Relaxed point defects in Ba8ScHf3Ta4O24 (Pm-3m)

Each is one defect in a periodic cell, named by the atoms that it adds and removes. Nearby atoms may have rearranged, and its site needn't be the most stable one. Unless it was free, the lattice is the bulk crystal's, which may come from another functional.

One O vacancy (Ba16Hf6O47Sc2Ta8), relaxed in r2SCAN:
79
Lattice="8.2597 8.2597 0 8.2597 0 8.2597 -16.5195 -16.5195 -16.5195" pbc="T T T"
O -8.257 -8.26 -14.397
O -10.364 -12.39 -12.39
Hf -8.262 -12.39 -12.39
O -8.267 -10.291 -12.388
O -6.234 -8.26 -12.386
Hf -4.137 -8.26 -12.39
O -4.132 -6.159 -12.39
O -8.259 -8.26 -10.393
O -8.267 -12.388 -10.291
Ba -10.309 -10.309 -10.309
Ba -6.215 -10.31 -10.31
O -4.133 -8.26 -10.294
Ba -2.055 -6.208 -10.311
O -8.257 -14.397 -8.26
O -6.234 -12.386 -8.26
Hf -4.137 -12.39 -8.26
O -8.259 -10.393 -8.26
O -4.133 -10.294 -8.26
Sc -8.258 -8.26 -8.26
O -6.132 -8.26 -8.26
Ta -4.142 -8.26 -8.26
O -2.136 -8.26 -8.26
Sc -0.041 -8.26 -8.26
O -4.133 -6.226 -8.26
O -2.036 -4.126 -8.26
Ta -0.004 -4.129 -8.26
O -4.132 -12.39 -6.159
Ba -2.055 -10.311 -6.208
O -4.133 -8.26 -6.226
Ba -2.055 -6.208 -6.208
Ba 2.041 -6.214 -6.214
O -0.007 -4.129 -6.229
Ba 2.045 -2.05 -6.21
Ba -2.049 -2.049 -6.211
O 0 0 -6.126
O -2.036 -8.26 -4.126
Ta -0.004 -8.26 -4.129
O -0.007 -6.229 -4.129
O -2.104 -4.13 -4.13
Hf -0.002 -4.13 -4.13
O 2.099 -4.13 -4.13
Ta 4.124 -4.13 -4.13
O 4.127 -2.1 -4.129
O -0.007 -2.031 -4.131
O 2.026 0 -4.133
Hf 4.123 0 -4.129
O 4.127 2.1 -4.129
Ba 2.045 -6.21 -2.05
O 4.127 -4.129 -2.1
O 0.003 0 -2.123
Ba -2.049 -6.211 -2.049
O -0.007 -4.131 -2.031
Ba 2.041 -2.046 -2.046
O 4.108 0 -2.018
O 0 -6.126 0
O 2.026 -4.133 0
Hf 4.123 -4.129 0
O 0.003 -2.123 0
O 4.108 -2.018 0
Ta 4.141 0 0
O 6.149 0 0
O 4.108 2.018 0
O 6.224 4.126 0
Ta 8.255 4.129 0
O 4.108 0 2.018
Ba 6.211 2.049 2.049
O 8.252 4.129 2.031
Ba 10.301 6.214 2.046
O 4.127 -4.129 2.1
Ba 10.305 2.05 2.05
O 6.224 0 4.126
Ta 8.255 0 4.129
O 8.252 2.031 4.129
O 10.359 4.13 4.13
Ta 12.384 4.13 4.13
O 12.387 6.159 4.129
Ba 10.301 2.046 6.214
O 12.387 4.129 6.159
Ba 14.464 6.208 6.208
